Relaxed structures from a DFT study of the gas-phase insertion Pt(CH3)2(CO)2 + SiH2 → Pt(SiH2CH3)(CH3)(CO)2

They can include metastable forms and fragments. Learned potentials proposed many of the starting structures.

A free molecule (4 C, 8 H, 2 O, 1 Pt and 1 Si atoms, singlet), relaxed in ωB97X-D3(BJ):
16
pbc="F F F"
Pt -0.175 1.216 -0.292
C 0.024 -0.275 -1.761
H 0.659 -1.132 -1.496
H 0.445 0.162 -2.682
H -0.978 -0.667 -2.01
C -0.152 -1.945 1.248
H 0.373 -2.71 1.841
H -1.075 -1.673 1.785
H -0.439 -2.388 0.283
Si 0.932 -0.429 1.01
H 1.297 0.067 2.374
H 2.219 -0.817 0.365
C -1.128 2.343 -1.661
O -1.662 2.925 -2.471
C -0.182 2.347 1.262
O -0.158 2.977 2.207

The products' complex (4 C, 8 H, 2 O, 1 Pt and 1 Si atoms, singlet), relaxed in ωB97X-D3(BJ):
16
pbc="F F F"
Pt -0.241 1.081 0.602
C -0.654 -0.793 1.461
H -1.694 -1.075 1.223
H -0.006 -1.623 1.148
H -0.574 -0.721 2.559
C 0.28 -1.428 -1.805
H 0.972 -2.053 -2.392
H -0.353 -0.867 -2.51
H -0.371 -2.089 -1.215
C -1.612 1.875 1.844
O -2.399 2.26 2.56
C 0.374 2.614 -0.38
O 0.775 3.487 -0.987
Si 1.233 -0.244 -0.7
H 2.16 -1.004 0.185
H 2.11 0.577 -1.593
